Relaxed point defects in AlLaCaO4 (Cmcm)

Each is one defect in a periodic cell, named by the atoms that it adds and removes. Nearby atoms may have rearranged, and its site needn't be the most stable one. Unless it was free, the lattice is the bulk crystal's, which may come from another functional.

One O vacancy (Al12Ca12La12O47, charge +2), loosely relaxed in r2SCAN:
83
Lattice="0 0 -10.5223 7.8708 6.1223 -5.2612 7.8708 -6.1223 -5.2612" pbc="T T T"
Al 10.494 -3.043 -17.09
La 13.127 -1.308 -17.124
O 13.042 1.067 -17.067
Ca 10.48 1.315 -17.077
O 10.415 -1.076 -17.023
O 9.143 -3.236 -15.758
O 11.819 -3.039 -15.786
O 9.176 3.031 -15.783
Al 7.87 -2.889 -14.472
Ca 10.566 -1.282 -14.471
O 7.869 -1.075 -14.475
O 13.114 -1.043 -14.472
O 10.52 1.066 -14.473
La 7.87 1.319 -14.467
La 13.07 1.335 -14.473
Al 10.495 3.037 -14.472
Ca 7.871 4.628 -14.47
O 6.596 -3.236 -13.187
O 9.135 -3.246 -13.183
O 11.814 -3.04 -13.162
O 6.564 3.032 -13.16
O 9.175 3.031 -13.161
Al 5.246 -3.044 -11.853
Al 10.492 -3.047 -11.855
O 5.326 -1.076 -11.918
O 10.408 -1.079 -11.922
O 2.704 1.067 -11.87
O 13.034 1.065 -11.875
Ca 5.266 1.314 -11.869
Ca 10.478 1.312 -11.867
O 7.873 5.12 -11.943
La 2.614 -1.314 -11.83
La 7.869 -1.316 -11.813
La 13.124 -1.314 -11.824
O 7.871 1.054 -11.813
Al 7.87 3.084 -11.843
Ca 7.867 -4.781 -11.675
O 6.56 -3.064 -10.528
O 9.182 -3.066 -10.526
O 3.936 -2.988 -10.518
O 11.804 -2.989 -10.519
O 6.571 3.106 -10.528
O 9.173 3.103 -10.531
O 7.869 -5.074 -9.212
Al 7.87 -3.082 -9.21
Ca 5.278 -1.341 -9.209
Ca 10.463 -1.341 -9.21
O 7.87 -1.061 -9.213
O 2.513 -1.018 -9.215
O 13.225 -1.017 -9.212
O 5.252 1.055 -9.215
O 10.483 1.054 -9.215
La 2.782 1.342 -9.206
La 12.95 1.342 -9.209
La 7.867 1.353 -9.208
Al 5.272 3.092 -9.21
Al 10.469 3.092 -9.21
Ca 7.871 4.808 -9.208
O 6.559 -3.068 -7.895
O 9.182 -3.065 -7.895
O 3.935 -2.989 -7.901
O 11.804 -2.989 -7.903
O 6.567 3.102 -7.89
O 9.169 3.101 -7.893
Ca 7.874 -4.782 -6.749
Al 5.247 -3.045 -6.567
La 2.62 -1.311 -6.602
La 7.87 -1.318 -6.613
O 7.872 1.054 -6.601
Ca 5.262 1.313 -6.556
Al 7.87 3.082 -6.578
O 5.334 -1.078 -6.497
O 2.705 1.065 -6.541
O 7.869 5.121 -6.474
O 3.927 -3.037 -5.259
O 6.566 3.031 -5.259
O 6.603 -3.249 -5.238
O 2.625 -1.044 -3.951
O 5.22 1.067 -3.951
Ca 5.172 -1.281 -3.946
La 2.669 1.331 -3.946
Al 5.246 3.039 -3.95
O 3.922 -3.043 -2.635

One O vacancy (Al12Ca12La12O47, charge +1, atomic moments summing to 0.3 μB), relaxed in r2SCAN:
83
Lattice="0 0 -10.5223 7.8708 6.1223 -5.2612 7.8708 -6.1223 -5.2612" pbc="T T T"
Al 10.491 -3.034 -17.095
La 13.124 -1.323 -17.108
O 10.453 -1.062 -17.066
O 13.087 1.059 -17.093
Ca 10.491 1.314 -17.091
O 9.157 -3.137 -15.768
O 11.807 -3.047 -15.785
O 9.179 3.052 -15.785
Al 7.87 -2.903 -14.472
Ca 10.542 -1.295 -14.473
O 7.87 -1.051 -14.472
O 13.116 -1.051 -14.47
O 10.509 1.059 -14.471
La 7.87 1.332 -14.473
La 13.097 1.334 -14.473
Al 10.499 3.034 -14.472
Ca 7.87 4.698 -14.473
O 6.583 -3.136 -13.176
O 9.155 -3.139 -13.174
O 11.805 -3.047 -13.159
O 6.561 3.052 -13.158
O 9.178 3.052 -13.159
O 5.287 -1.062 -11.878
O 10.451 -1.062 -11.879
O 2.654 1.059 -11.851
O 13.085 1.059 -11.851
O 7.87 5.083 -11.858
Al 5.249 -3.034 -11.848
Al 10.491 -3.035 -11.849
La 2.616 -1.324 -11.832
La 7.87 -1.318 -11.807
La 13.123 -1.324 -11.833
O 7.87 1.057 -11.831
Ca 5.249 1.314 -11.849
Ca 10.491 1.314 -11.849
Al 7.87 3.087 -11.835
Ca 7.87 -4.795 -11.744
O 6.56 -3.064 -10.528
O 9.181 -3.064 -10.526
O 3.937 -3.033 -10.525
O 11.804 -3.032 -10.526
O 6.561 3.069 -10.525
O 9.181 3.069 -10.526
O 7.869 -5.073 -9.21
Al 7.87 -3.094 -9.211
Ca 5.251 -1.327 -9.212
Ca 10.489 -1.327 -9.212
O 7.869 -1.056 -9.21
O 2.599 -1.047 -9.21
O 13.141 -1.046 -9.21
O 5.237 1.048 -9.211
O 10.504 1.049 -9.211
La 2.708 1.339 -9.213
La 7.87 1.341 -9.212
La 13.033 1.339 -9.213
Al 5.255 3.056 -9.211
Al 10.485 3.057 -9.211
Ca 7.871 4.808 -9.212
O 6.559 -3.064 -7.895
O 9.18 -3.064 -7.894
O 3.936 -3.033 -7.895
O 11.803 -3.033 -7.896
O 6.559 3.068 -7.895
O 9.18 3.068 -7.896
Ca 7.871 -4.794 -6.675
Al 5.249 -3.034 -6.573
La 2.616 -1.323 -6.585
La 7.87 -1.318 -6.611
O 2.656 1.059 -6.57
O 7.871 1.057 -6.589
Ca 5.249 1.314 -6.569
Al 7.87 3.087 -6.585
O 7.87 5.083 -6.564
O 5.289 -1.063 -6.544
O 3.935 -3.046 -5.261
O 6.562 3.052 -5.262
O 6.585 -3.14 -5.248
Ca 5.198 -1.295 -3.95
La 2.642 1.336 -3.952
O 2.624 -1.051 -3.947
O 5.229 1.059 -3.949
Al 5.242 3.035 -3.95
O 3.934 -3.048 -2.636

One Ca vacancy (Al12Ca11La12O48, charge -2), relaxed in r2SCAN:
83
Lattice="0 0 -10.5223 7.8708 6.1223 -5.2612 7.8708 -6.1223 -5.2612" pbc="T T T"
O 11.815 3.049 -18.415
Al 10.494 -3.01 -17.1
La 13.168 -1.343 -17.135
O 10.525 -1.041 -17.126
O 13.184 1.044 -17.131
Ca 10.498 1.319 -17.11
O 9.192 -2.989 -15.789
O 9.226 3.014 -15.83
O 11.823 3.013 -15.793
O 7.873 -4.916 -14.475
Al 7.872 -3.024 -14.471
Ca 10.516 -1.307 -14.47
O 13.105 -1.06 -14.472
O 7.872 -1.007 -14.471
O 10.516 1.033 -14.474
La 13.123 1.326 -14.471
La 7.874 1.422 -14.473
Al 10.49 3.056 -14.472
O 6.553 -2.992 -13.153
O 9.191 -2.993 -13.153
O 6.518 3.011 -13.113
O 9.226 3.013 -13.114
O 11.822 3.011 -13.149
Ca 7.871 -4.833 -11.87
Al 5.25 -3.011 -11.842
Al 10.494 -3.011 -11.842
La 2.58 -1.341 -11.808
La 7.872 -1.313 -11.836
La 13.165 -1.341 -11.808
O 5.22 -1.04 -11.817
O 10.525 -1.041 -11.816
O 2.56 1.044 -11.807
O 7.873 1.039 -11.825
O 13.183 1.044 -11.806
Ca 5.245 1.319 -11.832
Ca 10.498 1.319 -11.833
Al 7.872 3.127 -11.85
O 7.872 5.063 -11.653
O 6.562 -3.054 -10.528
O 9.182 -3.053 -10.528
O 3.929 3.048 -10.528
O 6.552 3.032 -10.518
O 9.192 3.033 -10.518
O 11.815 3.049 -10.527
O 7.871 -5.052 -9.214
Al 7.872 -3.092 -9.21
Ca 5.229 -1.302 -9.208
Ca 10.515 -1.303 -9.208
O 2.812 -1.075 -9.21
O 7.871 -1.053 -9.21
O 12.932 -1.075 -9.21
O 5.245 1.044 -9.21
O 10.501 1.044 -9.21
La 2.543 1.295 -9.21
La 7.873 1.342 -9.208
La 13.203 1.295 -9.209
Al 5.233 3.007 -9.21
Al 10.511 3.006 -9.21
Ca 7.871 4.807 -9.209
O 6.562 -3.057 -7.892
O 9.181 -3.056 -7.891
O 3.928 3.048 -7.893
O 6.552 3.033 -7.902
O 9.193 3.033 -7.901
O 7.873 5.063 -6.763
Al 5.249 -3.01 -6.577
La 2.576 -1.341 -6.613
La 7.872 -1.314 -6.586
O 5.219 -1.041 -6.605
O 2.56 1.045 -6.609
O 7.872 1.036 -6.591
Ca 5.246 1.318 -6.59
Al 7.872 3.134 -6.57
Ca 7.871 -4.834 -6.545
O 6.552 -2.989 -5.267
O 3.922 3.013 -5.271
O 6.518 3.013 -5.308
O 5.228 1.033 -3.952
Ca 5.229 -1.308 -3.949
O 2.637 -1.059 -3.949
La 2.62 1.328 -3.949
Al 5.255 3.05 -3.95
O 3.922 3.012 -2.628

One La vacancy (Al12Ca12La11O48, charge -3), relaxed in r2SCAN:
83
Lattice="0 0 -10.5223 7.8708 6.1223 -5.2612 7.8708 -6.1223 -5.2612" pbc="T T T"
Al 10.494 -3.015 -17.095
La 13.158 -1.342 -17.096
O 13.105 1.064 -17.079
O 10.465 -1.032 -17.033
Ca 10.455 1.314 -17.023
O 9.188 -3.114 -15.79
O 11.811 -3.056 -15.786
O 9.227 3.08 -15.819
O 7.87 -5.1 -14.464
Al 7.87 -3.116 -14.468
Ca 10.446 -1.253 -14.469
O 7.87 -1.201 -14.467
O 13.157 -1.056 -14.47
O 10.715 1.054 -14.465
La 13.141 1.339 -14.468
Al 10.448 2.937 -14.467
Ca 7.871 4.644 -14.47
O 11.809 -3.052 -13.151
O 6.551 -3.114 -13.146
O 9.189 -3.113 -13.145
O 6.515 3.082 -13.116
O 9.227 3.084 -13.115
La 7.87 -1.251 -11.959
O 5.275 -1.032 -11.901
O 10.465 -1.032 -11.9
O 2.633 1.064 -11.861
O 13.106 1.064 -11.86
Ca 5.284 1.314 -11.912
Ca 10.457 1.314 -11.911
Al 7.871 2.964 -11.892
Ca 7.869 -4.781 -11.831
Al 5.247 -3.016 -11.84
Al 10.494 -3.016 -11.84
La 2.586 -1.34 -11.832
La 13.157 -1.339 -11.834
O 7.87 5.105 -11.821
O 7.87 1.054 -11.684
O 3.95 -3.005 -10.518
O 6.561 -3.021 -10.529
O 9.18 -3.021 -10.529
O 11.792 -3.004 -10.52
O 6.56 3.058 -10.52
O 9.181 3.059 -10.519
O 7.871 -5.05 -9.203
Al 7.871 -3.002 -9.206
Ca 5.227 -1.318 -9.208
Ca 10.514 -1.318 -9.209
O 7.87 -1.05 -9.208
O 2.618 -1.01 -9.206
O 13.123 -1.011 -9.207
O 5.227 1.043 -9.202
O 10.514 1.043 -9.205
La 2.623 1.329 -9.21
La 7.872 1.312 -9.206
La 13.117 1.329 -9.211
Al 5.25 3.023 -9.207
Al 10.491 3.023 -9.206
Ca 7.87 4.778 -9.209
O 3.95 -3.002 -7.894
O 6.561 -3.019 -7.884
O 9.179 -3.019 -7.883
O 11.791 -3.003 -7.894
O 6.56 3.062 -7.894
O 9.182 3.062 -7.893
O 7.87 1.055 -6.727
Ca 7.87 -4.783 -6.58
Al 5.247 -3.015 -6.572
La 2.583 -1.34 -6.573
O 2.635 1.065 -6.557
O 7.871 5.102 -6.587
La 7.87 -1.249 -6.45
O 5.276 -1.032 -6.511
Ca 5.286 1.314 -6.503
Al 7.87 2.965 -6.521
O 3.93 -3.054 -5.262
O 6.552 -3.115 -5.268
O 6.514 3.079 -5.297
Ca 5.295 -1.254 -3.946
O 2.583 -1.056 -3.945
O 5.029 1.053 -3.941
La 2.601 1.34 -3.948
Al 5.293 2.936 -3.946
O 3.931 -3.054 -2.628

One Al vacancy (Al11Ca12La12O48, charge -3), relaxed in r2SCAN:
83
Lattice="0 0 -10.5223 7.8708 6.1223 -5.2612 7.8708 -6.1223 -5.2612" pbc="T T T"
Al 10.53 -3.018 -17.13
La 13.126 -1.318 -17.092
O 10.559 -1.028 -17.129
O 13.107 1.041 -17.05
Ca 10.505 1.304 -17.12
O 9.264 -3.047 -15.868
O 9.19 3.072 -15.798
O 11.795 3.056 -15.775
O 7.872 -5.358 -14.479
Ca 10.375 -1.368 -14.471
O 13.159 -1.053 -14.468
O 7.869 -0.813 -14.469
O 10.499 1.052 -14.469
La 13.149 1.324 -14.471
La 7.873 1.384 -14.472
Al 10.499 3.035 -14.469
Ca 7.872 4.71 -14.471
O 11.795 3.054 -13.163
O 6.48 -3.051 -13.07
O 9.263 -3.051 -13.07
O 6.553 3.071 -13.141
O 9.19 3.071 -13.141
La 7.872 -1.421 -12.013
Ca 7.872 -4.738 -11.928
O 2.635 1.041 -11.889
O 13.108 1.041 -11.888
Al 5.213 -3.016 -11.808
Al 10.53 -3.017 -11.808
La 2.616 -1.318 -11.84
La 13.126 -1.318 -11.841
O 5.185 -1.027 -11.815
O 10.559 -1.028 -11.815
O 7.872 1.05 -11.843
Ca 5.238 1.304 -11.816
Ca 10.505 1.304 -11.816
Al 7.872 3.074 -11.819
O 7.871 5.068 -11.805
O 6.546 -3.039 -10.505
O 9.198 -3.039 -10.504
O 3.969 3.045 -10.537
O 11.775 3.047 -10.536
O 6.566 3.051 -10.52
O 9.178 3.05 -10.52
O 7.87 -5.062 -9.213
Al 7.871 -3.031 -9.208
Ca 5.244 -1.282 -9.209
Ca 10.499 -1.283 -9.209
O 2.623 -1.06 -9.205
O 7.871 -1.062 -9.206
O 13.12 -1.059 -9.205
O 5.302 1.04 -9.207
O 10.442 1.04 -9.206
La 7.871 1.273 -9.212
La 2.367 1.426 -9.21
La 13.377 1.427 -9.21
Al 5.246 2.987 -9.209
Al 10.498 2.988 -9.208
Ca 7.872 4.803 -9.209
O 6.546 -3.042 -7.912
O 9.196 -3.043 -7.911
O 3.968 3.046 -7.881
O 9.178 3.049 -7.897
O 11.775 3.047 -7.88
O 6.565 3.05 -7.897
Al 5.214 -3.017 -6.607
La 2.617 -1.318 -6.57
O 5.183 -1.028 -6.608
O 7.871 1.051 -6.575
Ca 5.238 1.304 -6.598
Al 7.871 3.074 -6.598
O 7.872 5.067 -6.62
Ca 7.871 -4.739 -6.474
O 2.636 1.041 -6.528
La 7.872 -1.42 -6.401
O 6.481 -3.047 -5.346
O 3.948 3.057 -5.253
O 6.554 3.072 -5.275
La 2.593 1.324 -3.95
Ca 5.371 -1.368 -3.949
O 2.58 -1.053 -3.945
O 5.243 1.053 -3.947
Al 5.244 3.034 -3.947
O 3.947 3.055 -2.641

One Al vacancy (Al11Ca12La12O48, charge -2, atomic moments summing to 0.9 μB), loosely relaxed in r2SCAN:
83
Lattice="0 0 -10.5223 7.8708 6.1223 -5.2612 7.8708 -6.1223 -5.2612" pbc="T T T"
Al 10.528 -3.019 -17.134
La 13.129 -1.308 -17.094
O 10.552 -1.031 -17.116
Ca 10.509 1.299 -17.117
O 13.119 1.044 -17.049
O 9.258 -3.047 -15.865
O 9.191 3.073 -15.799
O 11.797 3.06 -15.776
O 7.872 -5.358 -14.489
Ca 10.379 -1.345 -14.467
O 13.15 -1.059 -14.468
O 7.869 -0.809 -14.472
O 10.497 1.055 -14.47
La 13.14 1.316 -14.472
La 7.872 1.389 -14.468
Al 10.499 3.035 -14.469
Ca 7.87 4.708 -14.469
O 11.797 3.056 -13.162
O 6.487 -3.05 -13.071
O 9.255 -3.05 -13.07
O 6.552 3.072 -13.139
O 9.19 3.072 -13.14
La 7.872 -1.395 -12.011
Ca 7.871 -4.763 -11.911
O 2.626 1.043 -11.882
O 13.119 1.043 -11.885
Al 5.215 -3.018 -11.805
Al 10.528 -3.019 -11.805
La 2.615 -1.314 -11.849
La 13.127 -1.314 -11.842
O 5.193 -1.031 -11.822
O 10.551 -1.032 -11.823
O 7.872 1.056 -11.843
Ca 5.238 1.298 -11.823
Ca 10.506 1.298 -11.823
Al 7.872 3.077 -11.82
O 7.874 5.068 -11.798
O 6.55 -3.039 -10.507
O 9.194 -3.041 -10.506
O 3.957 3.044 -10.534
O 11.786 3.044 -10.533
O 6.56 3.053 -10.52
O 9.184 3.051 -10.521
O 7.87 -5.058 -9.215
Al 7.871 -3.027 -9.207
Ca 5.24 -1.271 -9.206
Ca 10.505 -1.272 -9.207
O 2.625 -1.061 -9.211
O 7.872 -1.063 -9.208
O 13.117 -1.061 -9.207
O 5.302 1.042 -9.211
O 10.441 1.042 -9.21
La 7.871 1.264 -9.211
La 2.362 1.4 -9.203
La 13.38 1.398 -9.205
Al 5.242 2.984 -9.208
Al 10.502 2.984 -9.208
Ca 7.873 4.812 -9.206
O 6.549 -3.043 -7.91
O 9.193 -3.044 -7.909
O 3.957 3.045 -7.883
O 6.56 3.049 -7.897
O 9.183 3.047 -7.897
O 11.787 3.045 -7.884
Al 5.215 -3.019 -6.611
La 2.618 -1.31 -6.573
O 5.193 -1.031 -6.595
O 7.872 1.056 -6.571
Ca 5.235 1.298 -6.595
Al 7.872 3.075 -6.597
O 7.871 5.065 -6.624
Ca 7.872 -4.764 -6.495
O 2.624 1.043 -6.525
La 7.871 -1.397 -6.41
O 6.486 -3.048 -5.344
O 3.945 3.057 -5.253
O 6.553 3.072 -5.277
Ca 5.365 -1.345 -3.946
O 2.59 -1.059 -3.95
O 5.244 1.055 -3.948
La 2.601 1.311 -3.945
Al 5.244 3.035 -3.947
O 3.946 3.057 -2.64

One interstitial O atom (Al12Ca12La12O49, charge -2), relaxed in r2SCAN:
85
Lattice="0 0 -10.5223 7.8708 6.1223 -5.2612 7.8708 -6.1223 -5.2612" pbc="T T T"
Al 10.52 -3.008 -17.113
La 13.14 -1.307 -17.122
O 10.527 -1.041 -17.138
O 13.128 1.079 -17.142
Ca 10.544 1.341 -17.149
O 9.213 -3.045 -15.805
O 9.233 3.113 -15.812
O 7.608 -1.14 -14.755
O 10.786 1.169 -14.835
Al 7.873 -3.05 -14.519
Ca 10.536 -1.209 -14.51
La 7.954 1.254 -14.458
La 13.139 1.356 -14.532
Al 10.554 3.049 -14.528
O 7.945 -5.057 -14.428
O 13.099 -1.017 -14.435
Ca 7.924 4.802 -14.45
O 6.58 -3.058 -13.2
O 11.828 -3.039 -13.158
O 9.226 -2.948 -13.177
O 9.263 0.024 -13.172
O 9.226 2.991 -13.162
O 6.583 3.106 -13.141
Ca 7.924 -4.755 -11.894
Al 5.304 -2.942 -11.874
La 2.648 -1.296 -11.856
La 7.952 -1.21 -11.886
O 5.325 -1.001 -11.928
O 2.646 1.08 -11.854
O 13.093 1.063 -11.914
O 7.943 5.101 -11.906
Al 10.556 -2.999 -11.813
La 13.138 -1.312 -11.806
Ca 5.273 1.333 -11.837
Ca 10.536 1.254 -11.84
Al 7.875 3.094 -11.821
O 7.611 1.184 -11.591
O 10.786 -1.122 -11.502
O 6.609 -3.07 -10.567
O 4.023 -2.847 -10.552
O 9.233 -3.07 -10.53
O 3.974 3.079 -10.545
O 9.214 3.09 -10.534
O 6.585 3.26 -10.473
Al 7.905 -3.072 -9.25
O 7.928 -5.066 -9.216
Ca 5.305 -1.288 -9.229
Ca 10.544 -1.294 -9.19
O 2.608 -1.019 -9.185
O 7.904 -1.037 -9.235
O 13.134 -1.033 -9.202
O 5.282 1.09 -9.211
O 10.524 1.087 -9.195
La 2.632 1.377 -9.202
La 7.87 1.367 -9.216
La 13.14 1.35 -9.221
Al 10.522 3.05 -9.228
Al 5.263 3.106 -9.203
Ca 7.909 4.836 -9.199
O 9.202 -3.056 -7.908
O 3.96 -3.029 -7.926
O 6.579 -3.034 -7.945
O 6.578 3.085 -7.875
O 9.203 3.108 -7.912
Ca 7.906 -4.788 -6.623
Al 5.264 -3.058 -6.618
La 2.631 -1.336 -6.616
La 7.869 -1.318 -6.602
O 5.284 -1.044 -6.6
O 2.611 1.058 -6.637
O 7.904 1.086 -6.588
Ca 5.302 1.334 -6.598
Al 7.905 3.116 -6.569
O 7.923 5.114 -6.598
O 6.585 -3.219 -5.347
O 3.973 -3.038 -5.276
O 4.025 2.887 -5.267
O 6.609 3.112 -5.253
Ca 5.273 -1.288 -3.987
O 2.649 -1.033 -3.971
La 2.65 1.343 -3.962
O 5.323 1.046 -3.885
Al 5.306 2.983 -3.944
O 3.959 3.077 -2.651
O 3.96 -3.026 -2.647

One interstitial O atom (Al12Ca12La12O49, charge -1, atomic moments summing to 0.9 μB), loosely relaxed in r2SCAN:
85
Lattice="0 0 -10.5223 7.8708 6.1223 -5.2612 7.8708 -6.1223 -5.2612" pbc="T T T"
Ca 10.528 1.343 -17.186
Al 10.522 -3.033 -17.129
La 13.156 -1.315 -17.132
O 10.537 -1.052 -17.15
O 13.145 1.08 -17.128
O 9.218 -3.034 -15.807
O 9.203 3.164 -15.803
O 10.638 1.165 -14.87
O 7.674 -1.092 -14.664
Ca 10.589 -1.293 -14.636
Al 7.886 -3.047 -14.508
O 13.099 -1.018 -14.473
La 7.956 1.285 -14.461
La 13.136 1.358 -14.522
Al 10.531 3.072 -14.518
Ca 7.901 4.811 -14.463
O 7.935 -5.046 -14.44
O 3.962 -3.014 -13.16
O 6.588 -3.04 -13.187
O 9.222 -2.951 -13.177
O 11.816 -3.009 -13.168
O 9.638 0.052 -13.204
O 9.22 3.005 -13.166
O 6.587 3.087 -13.153
Ca 7.902 -4.765 -11.879
Al 5.298 -2.941 -11.866
La 2.643 -1.294 -11.852
La 7.971 -1.235 -11.888
O 5.308 -1.002 -11.892
O 2.63 1.077 -11.854
O 13.101 1.064 -11.871
O 7.934 5.092 -11.896
Al 10.534 -3.019 -11.819
La 13.123 -1.313 -11.815
Ca 5.291 1.327 -11.844
Al 7.887 3.092 -11.834
O 7.681 1.133 -11.681
Ca 10.587 1.326 -11.704
O 10.644 -1.119 -11.464
O 6.602 -3.034 -10.563
O 3.978 3.058 -10.557
O 9.202 -3.121 -10.539
O 4.004 -2.908 -10.542
O 9.218 3.077 -10.534
O 6.592 3.198 -10.491
O 7.871 -5.068 -9.21
Al 7.894 -3.075 -9.244
Ca 5.295 -1.286 -9.233
Ca 10.53 -1.299 -9.162
O 2.637 -1.022 -9.181
O 7.915 -1.037 -9.241
O 13.145 -1.035 -9.212
O 5.283 1.087 -9.208
O 10.537 1.099 -9.185
La 2.633 1.365 -9.203
La 7.874 1.363 -9.219
La 13.156 1.36 -9.208
Al 5.267 3.077 -9.211
Al 10.521 3.079 -9.212
Ca 7.884 4.835 -9.201
O 3.945 -3.069 -7.913
O 9.197 -3.063 -7.912
O 6.568 -3.033 -7.938
O 6.569 3.081 -7.881
O 9.197 3.11 -7.906
Ca 7.885 -4.791 -6.619
Al 5.266 -3.033 -6.608
La 2.632 -1.321 -6.616
La 7.873 -1.318 -6.601
O 5.281 -1.042 -6.608
O 2.632 1.068 -6.642
O 7.913 1.084 -6.584
Ca 5.293 1.331 -6.589
Al 7.892 3.124 -6.575
O 7.874 5.115 -6.606
O 6.592 -3.157 -5.329
O 3.977 -3.015 -5.262
O 4.006 2.936 -5.275
O 6.598 3.082 -5.258
Ca 5.29 -1.283 -3.975
O 2.63 -1.032 -3.967
La 2.644 1.34 -3.965
Al 5.296 2.986 -3.952
O 5.309 1.045 -3.916
O 3.962 3.06 -2.658

One interstitial Ca atom (Al12Ca13La12O48, charge +2), loosely relaxed in r2SCAN:
85
Lattice="0 0 -10.5223 7.8708 6.1223 -5.2612 7.8708 -6.1223 -5.2612" pbc="T T T"
O 11.821 -3.036 -18.419
Al 10.503 -2.973 -17.152
La 13.132 -1.355 -17.066
O 10.503 -1.051 -17.056
O 13.131 1.014 -17.126
Ca 10.516 1.289 -17.07
O 9.124 -3.058 -15.877
O 9.225 3.04 -15.766
O 7.846 -5.096 -14.564
Al 7.823 -3.074 -14.528
Ca 10.536 -1.316 -14.483
O 7.902 -1.088 -14.487
La 13.113 1.3 -14.464
Al 10.533 3.121 -14.451
Ca 7.878 4.782 -14.507
O 13.074 -1.116 -14.419
O 10.592 1.102 -14.363
La 7.948 1.322 -14.436
O 6.57 -3.118 -13.214
O 9.199 -3.125 -13.227
O 6.577 3.054 -13.14
O 9.207 3.053 -13.105
O 10.564 -1.156 -11.952
O 13.043 1.064 -11.951
Ca 7.874 -4.847 -11.858
Al 5.27 -3.152 -11.922
Al 10.536 -3.18 -11.89
La 2.64 -1.373 -11.887
La 7.957 -1.391 -11.92
La 13.104 -1.365 -11.883
O 5.29 -1.121 -11.925
O 2.609 1.033 -11.906
O 7.897 1.012 -11.868
Ca 10.519 1.241 -11.855
Ca 5.25 1.267 -11.887
Al 7.819 2.98 -11.817
O 7.834 5.025 -11.753
O 6.635 -3.172 -10.622
O 9.23 -3.139 -10.578
O 11.754 3.027 -10.572
O 3.986 -3.076 -10.544
O 3.896 3.019 -10.518
O 6.524 2.99 -10.516
O 9.11 2.972 -10.453
Ca 5.54 -1.499 -9.634
La 2.373 1.386 -9.46
O 5.359 0.886 -9.387
Al 7.922 -3.149 -9.253
Ca 10.515 -1.361 -9.275
O 7.903 -1.121 -9.324
O 2.523 -1.004 -9.313
O 10.501 0.977 -9.266
La 13.131 1.283 -9.282
O 7.881 -5.101 -9.172
O 13.133 -1.082 -9.233
La 7.882 1.258 -9.208
Al 5.234 2.891 -9.217
Al 10.499 2.894 -9.186
Ca 7.805 4.756 -9.13
O 6.555 -3.03 -7.956
O 9.214 -3.042 -7.947
O 3.986 -2.67 -7.932
Ca 4.133 -0.125 -7.915
O 3.977 2.728 -7.9
O 6.557 2.969 -7.875
O 9.212 2.974 -7.869
O 11.819 2.972 -7.928
Ca 7.822 -4.823 -6.684
Al 5.231 -2.957 -6.606
La 7.886 -1.335 -6.601
O 2.582 0.933 -6.554
Al 7.916 3.071 -6.569
O 7.873 5.028 -6.636
O 7.893 1.043 -6.518
O 5.393 -0.963 -6.378
La 2.33 -1.45 -6.323
Ca 5.498 1.429 -6.232
O 6.531 -3.094 -5.315
O 3.982 3.013 -5.279
O 6.623 3.088 -5.216
Ca 5.26 -1.331 -3.937
O 2.596 -1.103 -3.914
O 5.287 1.058 -3.901
La 2.65 1.31 -3.926
Al 5.272 3.077 -3.909

One interstitial La atom (Al12Ca12La13O48, charge +3), loosely relaxed in r2SCAN:
85
Lattice="0 0 -10.5223 7.8708 6.1223 -5.2612 7.8708 -6.1223 -5.2612" pbc="T T T"
O 11.762 3.036 -18.366
Al 10.505 -2.951 -17.069
O 12.995 0.991 -17.123
O 10.363 -0.978 -16.839
La 10.346 1.45 -16.844
La 13.436 -1.388 -16.739
O 9.188 -3.071 -15.785
O 9.135 3.14 -15.707
O 7.862 -5.03 -14.45
Al 7.902 -3.029 -14.469
O 7.834 -1.03 -14.451
Ca 10.474 -1.302 -14.396
O 13.157 -1.032 -14.384
O 10.47 1.117 -14.412
La 7.786 1.376 -14.379
La 13.103 1.375 -14.368
Al 10.467 3.175 -14.37
Ca 7.848 4.855 -14.449
O 6.53 -3.041 -13.16
O 9.168 -3.042 -13.163
O 11.783 -3.057 -13.131
O 9.159 3.115 -13.099
O 6.535 3.11 -13.043
Al 10.466 -3.088 -11.868
La 7.779 -1.316 -11.877
O 10.43 -1.038 -11.859
O 2.693 1.149 -11.904
Ca 7.871 -4.775 -11.845
Al 5.213 -3.017 -11.83
La 13.089 -1.304 -11.82
La 2.627 -1.225 -11.82
O 5.217 -1.045 -11.826
O 7.853 1.075 -11.822
O 13.102 1.105 -11.839
Ca 5.231 1.325 -11.8
Ca 10.494 1.349 -11.832
Al 7.925 3.029 -11.766
O 7.903 5.087 -11.677
O 9.085 -3.135 -10.581
O 6.499 -3.134 -10.531
O 3.898 -3.011 -10.474
O 11.742 -3.002 -10.486
O 9.222 3.016 -10.47
O 3.99 3.073 -10.505
O 6.633 3.015 -10.39
Ca 10.092 -1.435 -9.624
O 7.801 -1.063 -9.292
O 13.292 -0.979 -9.31
La 13.309 1.472 -9.342
Al 7.801 -3.116 -9.203
Ca 5.239 -1.277 -9.204
O 2.596 -1.013 -9.185
O 5.241 1.047 -9.153
O 10.433 0.963 -9.17
La 7.851 1.324 -9.15
La 2.607 1.35 -9.206
Al 10.498 3.06 -9.17
O 7.841 -5.043 -9.092
Al 5.239 2.952 -9.115
Ca 7.923 4.844 -9.073
Ca 11.665 -0.384 -7.978
O 6.516 -2.982 -7.887
O 9.177 -2.965 -7.915
O 11.77 -2.681 -7.878
O 3.908 -2.979 -7.839
O 6.527 3.052 -7.809
O 9.168 3.082 -7.829
Ca 7.88 -4.766 -6.608
Al 5.221 -2.926 -6.564
O 2.612 1.083 -6.572
O 7.863 5.101 -6.55
La 2.599 -1.277 -6.499
La 7.834 -1.309 -6.546
O 5.233 -0.998 -6.474
O 7.881 1.086 -6.501
Ca 5.22 1.345 -6.511
Al 7.808 3.173 -6.517
O 6.591 -3.017 -5.283
O 3.954 -3.038 -5.201
O 6.527 3.053 -5.195
Ca 5.205 -1.242 -3.923
O 2.608 -1.03 -3.89
La 2.62 1.374 -3.912
Al 5.222 3.142 -3.885
O 5.156 1.151 -3.792
